Relaxed structures: Immm Na2PtO2(011) on P63mc ZnO(10-10)

2 cells of Na2PtO2(011) on 2 of ZnO(10-10), with [100] along [1-210]; the film is strained by +3.1% and +0.1% in the plane and −0.4% along its normal. The learned potential PET-MAD placed the film on the substrate, for up to three pairs of terminations. DFT then relaxed up to 6 Å on each side of the interface, with the rest of the substrate held and the rest of the film rigid, and the same atoms of each slab alone.

The interface (20 Na, 52 O, 10 Pt and 32 Zn atoms), relaxed in r2SCAN+rVV10:
114
Lattice="3.232 0 0 0 10.4037 0 0 0 53.76" pbc="T T F"
O 1.613 3.217 6.523
O 1.613 8.418 6.523
Zn 1.609 5.027 6.847
Zn 1.609 10.229 6.847
Zn 3.229 2.608 7.325
Zn 3.229 7.809 7.325
O 3.225 0.644 7.452
O 3.225 5.846 7.452
O 3.231 3.235 9.281
O 3.231 8.436 9.281
Zn 3.231 5.194 9.354
Zn 3.231 10.396 9.354
O 1.615 0.644 10.231
Zn 1.615 2.624 10.199
O 1.615 5.846 10.231
Zn 1.615 7.826 10.199
Zn 1.616 0.002 12.085
O 1.616 3.228 12.085
Zn 1.616 5.204 12.085
O 1.616 8.43 12.085
O 0 0.627 13.018
Zn 0 2.603 13.018
O 0 5.829 13.018
Zn 0 7.805 13.018
Zn 0 0.002 14.884
O 0 3.228 14.884
Zn 0 5.204 14.884
O 0 8.43 14.884
O 1.616 0.627 15.817
Zn 1.616 2.603 15.817
O 1.616 5.829 15.817
Zn 1.616 7.805 15.817
Zn 1.616 0.002 17.683
O 1.616 3.228 17.683
Zn 1.616 5.204 17.683
O 1.616 8.43 17.683
O 0 0.627 18.616
Zn 0 2.603 18.616
O 0 5.829 18.616
Zn 0 7.805 18.616
Zn 0 0.002 20.482
O 0 3.228 20.482
Zn 0 5.204 20.482
O 0 8.43 20.482
O 1.616 0.627 21.415
Zn 1.616 2.603 21.415
O 1.616 5.829 21.415
Zn 1.616 7.805 21.415
Zn 1.608 5.168 23.249
Zn 1.624 10.37 23.249
O 1.571 3.196 23.307
O 1.661 8.398 23.307
O 0.008 0.608 24.134
O 3.223 5.811 24.134
Zn 3.184 2.573 24.26
Zn 0.049 7.776 24.261
Zn 3.219 5.131 25.951
Zn 0.012 10.332 25.952
O 3.085 3.143 26.168
O 0.149 8.343 26.169
O 1.645 0.486 26.9
O 1.586 5.685 26.903
Zn 1.454 2.395 27.058
Zn 1.781 7.595 27.059
Na 2.718 4.699 28.533
Na 0.533 9.898 28.535
O 1.032 3.027 29.042
O 2.215 8.23 29.043
Pt 2.629 1.936 29.769
Pt 0.618 7.138 29.769
O 1 0.816 30.398
O 2.248 6.018 30.397
Na 0.818 4.352 31.091
Na 2.434 9.556 31.091
Na 0.837 1.42 32.574
Na 2.429 6.622 32.573
O 0.821 5.057 33.281
O 2.443 10.259 33.281
Pt 2.44 3.905 33.865
Pt 0.824 9.107 33.865
O 0.823 2.765 34.454
O 2.439 7.967 34.454
Na 2.442 1.181 35.164
Na 0.826 6.383 35.164
Na 0.824 3.405 36.637
Na 2.44 8.607 36.637
O 2.441 1.825 37.347
O 0.825 7.027 37.347
Pt 0.824 0.687 37.934
Pt 2.44 5.889 37.934
O 0.823 4.749 38.523
O 2.439 9.951 38.523
Na 2.442 3.165 39.233
Na 0.826 8.367 39.233
Na 2.44 0.187 40.706
Na 0.824 5.389 40.706
O 2.441 3.809 41.416
O 0.825 9.01 41.416
Pt 0.824 2.671 42.003
Pt 2.44 7.873 42.003
O 2.439 1.531 42.592
O 0.823 6.733 42.592
Na 2.441 5.148 43.311
Na 0.825 10.35 43.311
Na 2.431 2.177 44.748
Na 0.815 7.379 44.748
O 0.818 0.613 45.506
O 2.434 5.815 45.506
Pt 0.817 4.658 46.07
Pt 2.433 9.86 46.07
O 2.433 3.501 46.649
O 0.817 8.703 46.649
Na 0.82 2.016 47.277
Na 2.436 7.218 47.277

The strained slab of Immm Na2PtO2(011) alone (20 Na, 20 O and 10 Pt atoms), relaxed in r2SCAN+rVV10:
50
Lattice="3.232 0 0 0 10.4037 0 0 0 32" pbc="T T F"
Na 2.441 4.488 6.662
Na 0.828 9.69 6.662
O 0.824 3.016 7.289
O 2.443 8.217 7.288
Pt 2.44 1.849 7.848
Pt 0.827 7.052 7.848
O 0.824 0.689 8.421
O 2.443 5.891 8.421
Na 0.83 4.342 9.196
Na 2.439 9.543 9.196
Na 0.828 1.386 10.607
Na 2.449 6.588 10.608
O 0.828 5.025 11.358
O 2.444 10.227 11.358
Pt 2.444 3.864 11.92
Pt 0.828 9.065 11.92
O 0.827 2.724 12.508
O 2.443 7.926 12.508
Na 2.446 1.139 13.219
Na 0.83 6.341 13.219
Na 0.828 3.363 14.692
Na 2.444 8.565 14.692
O 2.445 1.783 15.402
O 0.829 6.985 15.402
Pt 0.828 0.645 15.989
Pt 2.444 5.847 15.989
O 0.827 4.707 16.577
O 2.443 9.909 16.577
Na 2.446 3.123 17.288
Na 0.83 8.325 17.288
Na 2.444 0.145 18.761
Na 0.828 5.347 18.761
O 2.445 3.767 19.471
O 0.829 8.969 19.471
Pt 0.828 2.629 20.058
Pt 2.444 7.831 20.058
O 2.443 1.489 20.646
O 0.827 6.691 20.646
Na 2.444 5.106 21.366
Na 0.828 10.308 21.366
Na 2.434 2.136 22.803
Na 0.819 7.337 22.803
O 0.821 0.571 23.561
O 2.437 5.773 23.561
Pt 0.821 4.616 24.125
Pt 2.437 9.818 24.125
O 2.437 3.459 24.704
O 0.821 8.661 24.704
Na 0.824 1.974 25.332
Na 2.44 7.176 25.332
